Relaxed structures: Fm-3m NdSe(100) on R-3m RbLuSe2(0001)

5 cells of NdSe(100) on 6 of RbLuSe2(0001), with [011] along [11-20]; the film is strained by +1.4% and −2.4% in the plane and +0.3% along its normal. The learned potential PET-MAD placed the film on the substrate, for up to three pairs of terminations. DFT then relaxed up to 6 Å on each side of the interface, with the rest of the substrate held and the rest of the film rigid, and the same atoms of each slab alone.

The interface (18 Lu, 20 Nd, 18 Rb and 56 Se atoms), relaxed in r2SCAN+rVV10:
112
Lattice="-2.0555 3.5602 0 -18.4993 -10.6806 0 0 0 50.4" pbc="T T F"
Rb -16.468 -7.135 7.195
Rb -10.302 -3.575 7.195
Rb -4.135 -0.015 7.195
Se -18.518 -8.314 9.326
Se -14.377 -8.297 9.324
Se -12.352 -4.754 9.326
Se -8.21 -4.737 9.324
Se -6.185 -1.193 9.326
Se -2.044 -1.177 9.324
Lu -16.466 -9.503 10.866
Lu -14.376 -5.925 10.859
Lu -10.3 -5.943 10.866
Lu -8.209 -2.365 10.859
Lu -4.134 -2.383 10.866
Lu -2.043 1.195 10.859
Se -16.441 -7.115 12.408
Se -12.339 -7.122 12.412
Se -10.274 -3.555 12.408
Se -6.173 -3.562 12.412
Se -4.108 0.005 12.408
Se -0.006 -0.001 12.412
Rb -18.499 -8.307 14.768
Rb -14.388 -8.307 14.768
Rb -12.333 -4.747 14.768
Rb -8.222 -4.747 14.768
Rb -6.166 -1.187 14.768
Rb -2.056 -1.187 14.768
Se -16.444 -9.494 17.188
Se -14.388 -5.934 17.188
Se -10.277 -5.934 17.188
Se -8.222 -2.373 17.188
Se -4.111 -2.373 17.188
Se -2.055 1.187 17.188
Lu -16.444 -7.12 18.713
Lu -12.333 -7.12 18.713
Lu -10.277 -3.56 18.713
Lu -6.166 -3.56 18.713
Lu -4.111 0 18.713
Lu 0 0 18.713
Se -18.499 -8.307 20.238
Se -14.388 -8.307 20.238
Se -12.333 -4.747 20.238
Se -8.222 -4.747 20.238
Se -6.166 -1.187 20.238
Se -2.056 -1.187 20.238
Rb -16.444 -9.494 22.658
Rb -14.388 -5.934 22.658
Rb -10.277 -5.934 22.658
Rb -8.222 -2.373 22.658
Rb -4.111 -2.373 22.658
Rb -2.055 1.187 22.658
Se -16.447 -7.119 25.081
Se -12.325 -7.111 25.077
Se -10.282 -3.558 25.089
Se -6.168 -3.556 25.066
Se -4.118 0 25.078
Se 0 0.003 25.062
Lu -18.527 -8.319 26.597
Lu -14.371 -8.293 26.606
Lu -12.35 -4.751 26.617
Lu -8.206 -4.732 26.614
Lu -6.19 -1.194 26.596
Lu -2.041 -1.173 26.604
Se -16.472 -9.505 28.102
Se -14.375 -5.922 28.129
Se -10.292 -5.934 28.131
Se -8.204 -2.358 28.13
Se -4.136 -2.38 28.106
Se -2.048 1.196 28.122
Rb -16.457 -7.12 30.223
Rb -4.143 -0.003 30.241
Rb -10.264 -3.538 30.267
Se -16.289 -6.865 33.725
Se -12.573 -4.722 33.703
Se -8.903 -2.603 33.687
Se -5.181 -0.453 33.701
Se -1.496 1.674 33.714
Nd -17.135 -9.729 34.109
Nd -13.385 -7.563 34.09
Nd -9.718 -5.447 34.149
Nd -6.02 -3.311 34.069
Nd -2.294 -1.161 34.138
Nd -16.29 -6.866 36.78
Nd -12.588 -4.729 36.78
Nd -8.891 -2.595 36.765
Nd -5.193 -0.46 36.77
Nd -1.493 1.677 36.786
Se -13.414 -7.579 36.942
Se -6.014 -3.307 36.932
Se -17.111 -9.714 36.952
Se -9.71 -5.441 36.975
Se -2.318 -1.173 36.968
Se -16.294 -6.869 39.83
Se -12.594 -4.733 39.83
Se -8.894 -2.596 39.83
Se -5.195 -0.46 39.83
Se -1.495 1.676 39.83
Nd -17.115 -9.718 39.871
Nd -13.415 -7.582 39.871
Nd -9.715 -5.446 39.871
Nd -6.015 -3.31 39.871
Nd -2.315 -1.174 39.871
Nd -16.293 -6.867 42.745
Nd -12.594 -4.731 42.745
Nd -8.894 -2.595 42.745
Nd -5.194 -0.459 42.745
Nd -1.494 1.677 42.745
Se -17.116 -9.715 43.073
Se -13.416 -7.579 43.073
Se -9.716 -5.443 43.073
Se -6.016 -3.307 43.073
Se -2.316 -1.17 43.073

The strained slab of Fm-3m NdSe(100) alone (20 Nd and 20 Se atoms), relaxed in r2SCAN+rVV10:
40
Lattice="-2.0555 3.5602 0 -18.4993 -10.6806 0 0 0 23.04" pbc="T T F"
Se -16.295 -6.871 6.893
Se -12.595 -4.735 6.893
Se -8.895 -2.599 6.893
Se -5.195 -0.463 6.893
Se -1.495 1.673 6.893
Nd -17.117 -9.72 7.287
Nd -13.417 -7.583 7.287
Nd -9.717 -5.447 7.287
Nd -6.017 -3.311 7.287
Nd -2.317 -1.175 7.287
Nd -16.295 -6.873 9.964
Nd -12.595 -4.737 9.964
Nd -8.895 -2.601 9.964
Nd -5.195 -0.465 9.964
Nd -1.496 1.671 9.964
Se -17.117 -9.721 10.134
Se -13.417 -7.585 10.134
Se -9.717 -5.449 10.134
Se -6.018 -3.313 10.134
Se -2.318 -1.177 10.134
Se -16.296 -6.875 13.015
Se -12.596 -4.739 13.015
Se -8.896 -2.603 13.015
Se -5.197 -0.466 13.015
Se -1.497 1.67 13.015
Nd -17.117 -9.724 13.057
Nd -13.417 -7.588 13.057
Nd -9.717 -5.452 13.057
Nd -6.017 -3.316 13.057
Nd -2.317 -1.18 13.057
Nd -16.295 -6.873 15.931
Nd -12.596 -4.737 15.931
Nd -8.896 -2.601 15.931
Nd -5.196 -0.465 15.931
Nd -1.496 1.671 15.931
Se -17.118 -9.721 16.259
Se -13.418 -7.585 16.259
Se -9.718 -5.449 16.259
Se -6.018 -3.313 16.259
Se -2.318 -1.177 16.259
